Relaxed surfaces of AgGeSiP3 (Cm)

Miller indices refer to the conventional cell with roughly a = 12.8 Å, b = 3.8 Å, c = 5.6 Å, beta = 115.8°. A slab's termination, or an adsorbate's site, needn't be the most stable one. Unless it was free, the lattice is the bulk crystal's, which may come from another functional.

A (010) slab with H added as an adsorbate (4 Ag, 4 Ge, 1 H, 12 P and 4 Si atoms, net moment 0.8 μB), relaxed in r2SCAN with the first 12 atoms held:
25
Lattice="5.6083 0 0 0.0433 11.4633 0 0 0 20.0303" pbc="T T F"
P 4.381 5.779 5.579
P 4.005 9.347 5.822
P 3.903 2.025 5.886
Ge 5.192 3.817 6.384
Si 5.187 7.626 6.429
Ag 5.294 11.436 6.354
P 1.597 0.036 7.827
Si 2.793 1.872 7.827
P 1.437 3.687 7.827
Ag 2.799 5.73 7.827
P 1.35 7.719 7.827
Ge 2.832 9.554 7.827
P 4.176 1.894 9.671
P 4.216 9.448 9.715
Ge 0.084 3.748 9.825
P 4.417 5.706 9.767
Si 5.634 7.596 9.801
Ag 0.202 11.381 9.908
Ge 2.368 9.688 11.173
Ag 2.523 5.875 11.284
Si 2.836 1.939 11.506
P 1.446 3.693 11.683
P 1.129 7.85 11.71
P 1.564 0.141 12.016
H 3.808 2.158 12.609

A (010) slab with H added as an adsorbate (4 Ag, 4 Ge, 1 H, 12 P and 4 Si atoms, net moment 0.3 μB), relaxed in r2SCAN with the first 12 atoms held:
25
Lattice="5.6083 0 0 0.0433 11.4633 0 0 0 20.0303" pbc="T T F"
P 4.381 5.779 5.579
P 4.005 9.347 5.822
P 3.903 2.025 5.886
Ge 5.192 3.817 6.384
Si 5.187 7.626 6.429
Ag 5.294 11.436 6.354
P 1.597 0.036 7.827
Si 2.793 1.872 7.827
P 1.437 3.687 7.827
Ag 2.799 5.73 7.827
P 1.35 7.719 7.827
Ge 2.832 9.554 7.827
P 4.132 1.869 9.678
Ge 5.583 3.836 9.73
P 4.265 9.502 9.725
P 4.381 5.791 9.776
Si 0.058 7.615 9.794
Ag 0.419 11.461 10.002
Si 2.309 1.608 10.994
Ge 2.357 9.569 11.119
Ag 2.517 5.84 11.31
P 1.468 3.6 11.569
P 1.107 7.777 11.755
P 1.765 11.424 12.291
H 0.499 3.234 12.537

A (010) slab with H added as an adsorbate (4 Ag, 4 Ge, 1 H, 12 P and 4 Si atoms, net moment 1 μB), relaxed in r2SCAN with the first 12 atoms held:
25
Lattice="5.6083 0 0 0.0433 11.4633 0 0 0 20.0303" pbc="T T F"
P 4.381 5.779 5.579
P 4.005 9.347 5.822
P 3.903 2.025 5.886
Ge 5.192 3.817 6.384
Si 5.187 7.626 6.429
Ag 5.294 11.436 6.354
P 1.597 0.036 7.827
Si 2.793 1.872 7.827
P 1.437 3.687 7.827
Ag 2.799 5.73 7.827
P 1.35 7.719 7.827
Ge 2.832 9.554 7.827
P 4.117 1.993 9.692
P 4.244 9.413 9.733
Ge 0.051 3.885 9.817
P 4.4 5.811 9.793
Si 0.088 7.629 9.79
Ag 0.078 11.455 9.787
Si 2.433 1.994 11.157
Ag 2.483 5.674 11.294
Ge 2.878 9.227 11.637
P 1.84 11.401 11.629
P 1.171 3.603 11.849
P 1.124 7.722 11.759
H 1.141 0.098 12.87

A (010) slab with H added as an adsorbate (4 Ag, 4 Ge, 1 H, 12 P and 4 Si atoms, net moment 0.7 μB), relaxed in r2SCAN with the first 12 atoms held:
25
Lattice="5.6083 0 0 0.0433 11.4633 0 0 0 20.0303" pbc="T T F"
P 4.381 5.779 5.579
P 4.005 9.347 5.822
P 3.903 2.025 5.886
Ge 5.192 3.817 6.384
Si 5.187 7.626 6.429
Ag 5.294 11.436 6.354
P 1.597 0.036 7.827
Si 2.793 1.872 7.827
P 1.437 3.687 7.827
Ag 2.799 5.73 7.827
P 1.35 7.719 7.827
Ge 2.832 9.554 7.827
P 4.117 1.879 9.686
P 4.45 5.755 9.702
P 4.248 9.487 9.722
Ge 0.016 3.78 9.776
Si 0.057 7.622 9.78
Ag 0.346 0.003 9.998
Si 2.328 1.639 11.041
Ge 2.36 9.583 11.137
Ag 2.758 6.306 11.24
H 2.137 4.365 11.553
P 1.134 3.354 11.811
P 1.024 7.847 11.785
P 1.768 11.427 12.28

A (010) slab (4 Ag, 4 Ge, 12 P and 4 Si atoms), relaxed in r2SCAN with the first 12 atoms held:
24
Lattice="5.6083 0 0 0.0433 11.4633 0 0 0 20.0303" pbc="T T F"
P 4.381 5.779 5.579
P 4.005 9.347 5.822
P 3.903 2.025 5.886
Ge 5.192 3.817 6.384
Si 5.187 7.626 6.429
Ag 5.294 11.436 6.354
P 1.597 0.036 7.827
Si 2.793 1.872 7.827
P 1.437 3.687 7.827
Ag 2.799 5.73 7.827
P 1.35 7.719 7.827
Ge 2.832 9.554 7.827
P 4.121 1.909 9.691
P 4.293 9.488 9.721
Ge 0.031 3.845 9.817
P 4.389 5.781 9.791
Si 0.065 7.592 9.796
Ag 0.257 0.021 9.973
Si 2.339 1.797 11.092
Ge 2.464 9.567 11.197
Ag 2.45 5.66 11.269
P 1.175 7.769 11.714
P 1.206 3.544 11.776
P 1.669 0.011 12.177

A (010) slab (4 Ag, 4 Ge, 12 P and 4 Si atoms), relaxed in HSE06+D4 with the first 12 atoms held:
24
Lattice="5.6083 0 0 0.0433 11.4633 0 0 0 20.0303" pbc="T T F"
P 4.381 5.779 5.579
P 4.005 9.347 5.822
P 3.903 2.025 5.886
Ge 5.192 3.817 6.384
Si 5.187 7.626 6.429
Ag 5.294 11.436 6.354
P 1.597 0.036 7.827
Si 2.793 1.872 7.827
P 1.437 3.687 7.827
Ag 2.799 5.73 7.827
P 1.35 7.719 7.827
Ge 2.832 9.554 7.827
P 4.142 1.944 9.658
P 4.286 9.447 9.686
Ge 0.049 3.848 9.779
P 4.413 5.772 9.752
Si 0.069 7.583 9.759
Ag 0.167 11.462 9.866
Si 2.39 1.838 11.058
Ge 2.463 9.558 11.132
Ag 2.462 5.678 11.213
P 1.219 3.55 11.734
P 1.164 7.781 11.673
P 1.649 0.028 12.034

A (010) slab with H added as an adsorbate (4 Ag, 4 Ge, 1 H, 12 P and 4 Si atoms, net moment 1 μB), relaxed in HSE06+D4 with the first 12 atoms held:
25
Lattice="5.6083 0 0 0.0433 11.4633 0 0 0 20.0303" pbc="T T F"
P 4.381 5.779 5.579
P 4.005 9.347 5.822
P 3.903 2.025 5.886
Ge 5.192 3.817 6.384
Si 5.187 7.626 6.429
Ag 5.294 11.436 6.354
P 1.597 0.036 7.827
Si 2.793 1.872 7.827
P 1.437 3.687 7.827
Ag 2.799 5.73 7.827
P 1.35 7.719 7.827
Ge 2.832 9.554 7.827
P 4.171 1.909 9.641
P 4.442 5.705 9.729
P 4.221 9.412 9.7
Ge 0.061 3.745 9.761
Si 0.043 7.589 9.767
Ag 0.125 11.4 9.823
Ag 2.564 5.916 11.237
Ge 2.403 9.627 11.158
Si 2.839 1.868 11.456
P 1.51 3.69 11.571
P 1.098 7.843 11.702
P 1.555 0.081 11.931
H 3.791 2.109 12.576
